Relaxed structures from a DFT study of these cases:
- an O vacancy near the interface of amorphous HfO2 on amorphous InGaZn4O7
- an O vacancy with added F near the interface of amorphous HfO2 on amorphous InGaZn4O7

They can include metastable forms and reference structures, such as a clean host or a free molecule. Learned potentials proposed many of the starting structures, and made any amorphous part.

A periodic cell (FGa11Hf40In11O156Zn44, charge +1), relaxed in HSE06:
263
Lattice="11 0 0 0 11 0 0 0 26.5684" pbc="T T T"
O 4.419 8.616 0.045
O 10.96 7.124 0.546
O 2.973 6.472 0.596
In 1.503 2.539 0.845
O 6.788 8.983 0.884
O 9.724 9.507 0.895
Zn 0.15 10.819 1.04
Zn 7.345 7.115 1.102
O 6.174 5.557 1.304
Zn 2.875 8.394 1.323
Zn 5.895 1.812 1.428
O 1.891 10.002 1.357
O 1.317 4.501 1.452
O 5.176 10.99 1.488
In 7.989 10.527 1.553
Zn 4.408 6.009 1.926
O 10.877 1.607 2.007
Zn 3.329 0.079 2.135
Zn 10.176 7.92 2.193
O 7.817 1.449 2.263
O 2.631 1.877 2.472
Zn 5.556 9.19 2.462
O 5.378 3.254 2.587
O 8.887 4.127 2.688
Zn 6.908 4.376 2.701
Ga 9.305 2.368 2.752
O 8.429 7.243 2.783
O 4.245 7.845 2.772
Zn 1.473 5.188 3.214
O 3.454 5.474 3.612
O 7.059 9.966 3.562
Zn 0.985 1.857 3.719
In 3.73 3.23 3.746
O 0.107 6.503 3.67
O 10.279 9.161 3.932
O 3.982 10.561 3.985
In 9.03 5.698 4.13
Zn 5.772 0.217 4.399
O 1.726 3.546 4.43
Zn 8.207 8.653 4.406
O 9.957 1.871 4.486
Ga 3.704 7.153 4.467
O 7.072 4.875 4.623
O 2.208 8.339 4.612
Zn 10.134 10.935 4.719
Ga 0.414 7.933 4.794
O 4.998 2.076 5.045
O 1.286 0.313 5.098
Ga 2.743 10.04 5.176
Zn 6.347 3.367 5.505
O 8.255 7.186 5.673
O 5.055 7.423 5.661
Zn 0.999 4.644 5.937
O 10.005 4.937 5.864
Zn 9.542 3.038 6.091
Zn 6.499 6.146 6.073
O 8.906 10.441 6.126
O 2.254 6.007 6.44
O 6.014 10.856 6.383
O 0.044 7.917 6.583
Ga 1.186 1.327 6.668
Zn 4.661 1.298 6.781
O 7.752 2.422 6.75
Zn 5.348 8.992 6.774
O 0.423 2.951 6.938
O 5.359 4.527 6.909
O 3.34 9.574 6.88
Ga 7.677 0.514 6.955
In 9.442 6.544 7.324
O 2.847 1.156 7.441
Zn 10.158 9.548 7.359
Zn 3.681 5.255 7.503
O 0.168 0.226 7.74
Zn 1.892 7.528 7.652
O 7.633 5.512 8.022
In 6.585 3.651 8.435
O 6.331 8.332 8.381
O 5.251 2.017 8.514
Ga 2.66 10.43 8.473
Zn 0.635 3.876 8.729
O 10.666 5.564 8.75
O 7.699 0.25 8.763
O 9.386 8.376 8.759
O 2.599 4.109 8.945
O 3.514 6.86 8.903
O 1.497 9.021 8.87
Zn 3.316 2.321 9.221
Ga 0.257 0.892 9.46
Zn 4.627 8.337 9.491
Zn 5.742 0.52 9.621
In 6.726 6.441 9.63
O 4.197 10.232 9.61
O 10.694 2.561 9.824
In 7.699 9.332 9.798
O 2.049 0.723 9.855
O 5.365 4.863 10.062
In 10.932 8.912 10.283
Zn 8.259 1.329 10.45
O 7.375 3.096 10.431
O 10.126 10.848 10.405
In 3.324 5.468 10.466
Ga 10.248 5.904 10.479
O 8.406 6.092 10.914
O 6.058 7.959 10.893
O 4.071 2.052 11.056
O 0.493 7.104 11.099
O 6.902 10.964 11.105
Zn 5.57 3.3 11.364
O 8.92 8.853 11.485
In 3.334 10.948 11.534
Zn 8.413 4.239 11.666
O 10.404 4.532 11.727
Zn 10.759 2.603 11.774
O 1.601 9.779 11.956
O 2.301 4.564 12.084
O 3.704 6.861 12.109
Zn 2.054 7.929 12.17
Zn 9.42 10.586 12.25
O 9.085 1.565 12.331
Zn 2.745 2.631 12.413
Zn 8.241 7.401 12.529
Ga 5.151 7.917 12.597
O 4.705 9.707 12.606
O 1.01 1.808 12.982
Zn 0.63 5.406 13.024
Zn 6.37 10.753 12.956
O 5.127 3.959 13.18
O 3.716 0.911 13.471
O 6.521 6.981 13.455
O 8.178 4.06 13.618
Zn 3.48 5.09 13.622
Zn 1.052 10.838 13.695
O 6.538 1.588 13.817
O 1.397 7.088 13.786
Ga 8.278 2.206 13.898
O 9.527 6.707 13.868
O 10.195 9.956 13.902
Zn 6.448 5.041 13.99
Zn 10.785 8.119 14.33
O 7.177 9.531 14.274
O 2.928 3.172 14.42
O 10.923 4.261 14.6
Zn 4.043 10.228 14.604
Hf 4.786 2.223 14.684
O 4.503 8.181 14.745
O 2.154 9.684 14.91
Hf 1.095 2.655 14.98
Hf 9.282 5.294 15.211
O 9.312 1.552 15.279
O 3.111 5.729 15.439
Hf 2.569 7.682 15.447
Hf 8.743 10.232 15.399
Hf 6.502 7.806 15.541
O 0.965 0.823 15.61
O 7.25 5.794 15.637
O 4.732 0.681 16.035
O 5.1 3.746 16.074
O 8.452 8.283 16.122
F 8.204 3.671 16.193
O 0.633 7.881 16.172
O 7.495 0.416 16.47
O 10.24 9.919 16.674
O 1.787 3.294 16.796
Hf 1.292 10.247 16.886
O 9.739 5.94 17.035
O 5.396 6.6 17.031
O 5.859 9.109 16.998
Hf 3.345 4.603 17.114
O 2.896 8.779 17.198
Hf 8.723 1.906 17.346
Hf 6.537 4.789 17.451
Hf 10.12 7.93 17.508
Hf 5.83 0.083 17.626
O 10.195 3.428 18.049
O 1.949 0.671 18.088
Hf 4.469 7.964 18.191
O 10.217 0.949 18.302
O 7.303 3.004 18.312
O 2.942 6.23 18.271
Hf 0.914 2.281 18.496
O 4.867 4.342 18.512
O 0.381 9.279 18.7
O 7.693 5.884 18.758
O 7.622 0.495 18.866
O 8.738 8.687 18.899
O 4.755 9.912 18.972
O 0.157 6.641 19.129
O 5.132 1.528 19.191
O 2.326 3.804 19.16
Hf 9.576 5.078 19.153
Hf 9.374 10.58 19.617
O 5.622 7.432 19.822
Hf 1.81 5.677 20.025
Hf 4.186 3.259 20.091
Hf 7.234 2.062 20.335
Hf 7.67 7.658 20.259
O 8.659 3.663 20.418
O 0.658 2.017 20.505
Hf 1.157 8.896 20.461
Hf 4.41 0.025 20.56
O 2.738 7.569 20.576
O 2.443 10.395 20.626
O 10.957 4.652 20.717
O 9 1.156 20.834
O 9.001 6.402 20.919
O 5.896 3.469 21.092
O 10.894 10.407 21.067
O 3.386 1.714 21.197
O 3.505 4.957 21.178
O 8.373 9.537 21.264
O 6.232 0.521 21.375
Hf 10.049 2.756 21.564
Hf 4.708 7.419 21.669
Hf 1.614 0.812 21.887
O 4.756 9.477 21.871
O 10.981 7.994 22.028
O 6.739 7.989 22.126
O 1.387 5.934 22.295
Hf 10.21 5.902 22.454
O 7.801 2.546 22.65
O 5.728 5.914 22.613
Hf 6.658 10.035 22.675
O 1.684 3.167 22.903
Hf 9.944 9.891 22.881
O 10.845 1.169 22.961
Hf 6.52 4.102 22.974
O 1.571 9.729 23.009
Hf 2.88 4.623 23.107
O 10.286 3.962 23.195
O 3.564 7.352 23.338
O 8.264 5.508 23.422
Hf 1.53 7.695 23.466
O 8.315 10.91 23.535
O 4.592 3.506 23.612
O 2.406 0.971 23.801
O 8.863 8.297 23.777
Hf 7.134 7.106 24.088
O 5.738 0.632 24.211
Hf 0.503 2.476 24.52
O 10.947 6.739 24.467
O 6.108 8.927 24.455
Hf 7.744 1.521 24.623
O 2.432 5.704 24.79
O 10.78 9.709 24.782
Hf 4.076 1.898 24.853
Zn 9.124 4.165 24.889
O 7.174 3.593 24.952
Hf 1.857 10.436 25.033
O 9.527 2.125 25.106
O 5.619 6.128 25.218
O 2.137 8.409 25.279
Hf 3.921 7.152 25.417
O 2.387 2.947 25.558
O 10.974 4.135 25.728
Hf 9.857 8.117 25.656
O 3.689 0.047 25.76
O 8.198 7.019 25.9
O 0.826 0.919 26.041
Hf 5.583 10.199 26.028
O 7.303 0.388 26.28
Zn 5.92 4.418 26.257
O 5.109 2.626 26.375
Hf 1.097 5.657 26.382
